Computed properties of Ag2PbPAs (P4mm)

Ag2PbPAs was modelled from Cu2PbPAs (P4mm; itself a randomly generated crystal) by replacing Cu by Ag.

Method
Structure relaxed by PBEsol in the program VASP. Relaxed separately: the machine-learned potential PET-OMAD-S.

Computing times, on virtual CPUs of a shared server
Method | k-points | One run
PBEsol (VASP) | 8×8×4 | 66 s on 1 CPU
r2SCAN+D3(BJ) (VASP) | 8×8×4 | 6.8 min on 1 CPU
PET-OMAD-S | n/a | under 1 s on 1 CPU
One run is the wall time to compute the 5-atom cell from scratch, at fixed geometry with those k-points, plus any analysis of its bands, orbitals and charges, which differs between methods.

A machine-learned potential finds that this structure, once disturbed, distorts and gains at least 163 meV per atom. The density of states is a broadened average over interpolated bands, and can be 20% or more from the value at the Fermi level itself. The formation energy's elemental references include orthorhombic P.

Structure
{"space_group": "P4mm (No. 99)", "abc_angstrom": [3.941, 3.941, 7.554], "angles": [90, 90, 90], "sites": [["P", "1a", 0, 0, 0.8195], ["Ag", "2c", 0, 0.5, 0.5815], ["As", "1b", 0.5, 0.5, 0.3539], ["Pb", "1b", 0.5, 0.5, 0.9638]]}

Stability
At 0 K, PET-OMAD-S finds almost no stiffness against one strain. In PBEsol it is unstable against its elements.

Properties
Property | Method and value
Formation energy (eV/atom) | PBEsol gives 0.242, PET-OMAD-S gives 0.242
Volume per atom (Å³) | PBEsol gives 23.47, PET-OMAD-S gives 23.44
Density of states at E_F (states/eV per atom) | PBEsol gives 0.43

It has no band gap in PBEsol. With 11×11×6 k-points in place of 8×8×4, PBEsol gives a density of states at E_F of 0.38 states/eV per atom.